Relaxed structures from a DFT study of MgCp2 adsorbed on bare Si(100), with buckled dimers (p(2×2))

They can include metastable forms and reference structures, such as a clean host or a free molecule. Learned potentials proposed many of the starting structures, and made any amorphous part.

A slab (C10H26MgSi56), relaxed in r2SCAN+rVV10 with the first 32 atoms held:
93
Lattice="10.8715 0 0 0 10.8715 0 0 0 30" pbc="T T F"
H 0.814 0.797 5.007
H 6.227 0.815 5
H 1.92 1.904 5.007
H 7.338 1.927 5
H 3.515 3.532 5.007
H 8.969 3.509 5
H 4.622 4.638 5.007
H 10.08 4.62 5
H 6.25 6.233 5.007
H 0.791 6.251 5
H 7.356 7.339 5.007
H 1.903 7.362 5
H 3.533 8.945 5
H 8.951 8.968 5.007
H 4.644 10.056 5
H 10.057 10.074 5.007
Si 0 0 5.929
Si 5.436 0 5.929
Si 2.718 2.718 5.929
Si 8.154 2.718 5.929
Si 0 5.436 5.929
Si 5.436 5.436 5.929
Si 2.718 8.154 5.929
Si 8.154 8.154 5.929
Si 4.077 1.359 7.287
Si 9.513 1.359 7.287
Si 1.359 4.077 7.287
Si 6.795 4.077 7.287
Si 4.077 6.795 7.287
Si 9.513 6.795 7.287
Si 1.359 9.513 7.287
Si 6.795 9.513 7.287
Si 8.137 0.011 8.642
Si 5.479 2.664 8.644
Si 10.835 2.762 8.645
Si 2.711 5.441 8.641
Si 8.161 5.431 8.642
Si 0.037 8.11 8.645
Si 5.393 8.207 8.644
Si 2.735 10.861 8.643
Si 1.359 1.381 9.906
Si 4.104 4.052 9.901
Si 6.768 6.82 9.9
Si 9.513 9.491 9.905
Si 6.803 1.319 10.108
Si 9.486 4.093 10.087
Si 1.386 6.778 10.087
Si 4.069 9.552 10.109
Si 0 -0.001 11.197
Si 2.732 2.717 11.24
Si 5.435 5.436 11.205
Si 8.139 8.155 11.238
Si 8.131 2.714 11.483
Si 0.001 5.435 11.48
Si 2.741 8.156 11.485
Si 5.436 -0.001 11.576
Si 9.623 1.324 12.71
Si 1.365 3.919 12.702
Si 6.67 4.139 12.7
Si 4.201 6.73 12.704
Si 9.508 6.953 12.698
Si 1.248 9.545 12.711
Si 4.083 1.55 12.841
Si 6.789 9.319 12.842
Si 2.008 0.736 13.502
Si 8.864 10.133 13.502
Si 3.167 4.929 13.821
Si 7.706 5.94 13.815
Si 0.387 2.276 14.128
Si 10.483 8.593 14.13
Si 4.971 3.319 14.167
Si 5.902 7.549 14.168
H 9.41 4.957 15.247
H 1.477 5.928 15.262
C 8.468 5.366 15.625
C 2.413 5.499 15.634
Mg 5.447 5.429 15.816
H 7.477 3.381 16.075
H 3.433 7.463 16.111
H 1.783 3.414 16.224
H 9.065 7.454 16.237
C 7.62 4.414 16.354
C 3.276 6.428 16.375
C 2.353 4.298 16.472
C 8.509 6.558 16.477
C 3.185 4.453 17.544
C 7.144 5.037 17.492
C 3.744 5.783 17.504
C 7.682 6.375 17.548
H 3.397 3.709 18.298
H 6.527 4.569 18.251
H 4.369 6.232 18.268
H 7.46 7.107 18.312

The free adsorbate (C10H10Mg), relaxed in r2SCAN+rVV10:
21
C10H10Mg
Mg 0 0 -0.003
C 2.035 0.694 0.874
C 2.052 0.959 -0.518
C 1.97 -0.281 -1.201
C 1.904 -1.312 -0.231
C 1.944 -0.71 1.052
H 2.096 1.431 1.662
H 2.127 1.933 -0.978
H 1.973 -0.416 -2.273
H 1.847 -2.371 -0.433
H 1.923 -1.23 1.998
C -1.904 1.316 -0.201
C -1.975 0.301 -1.189
C -2.054 -0.95 -0.527
C -2.032 -0.709 0.87
C -1.939 0.692 1.072
H -1.847 2.378 -0.385
H -1.982 0.455 -2.258
H -2.132 -1.916 -1.003
H -2.09 -1.459 1.645
H -1.914 1.195 2.027
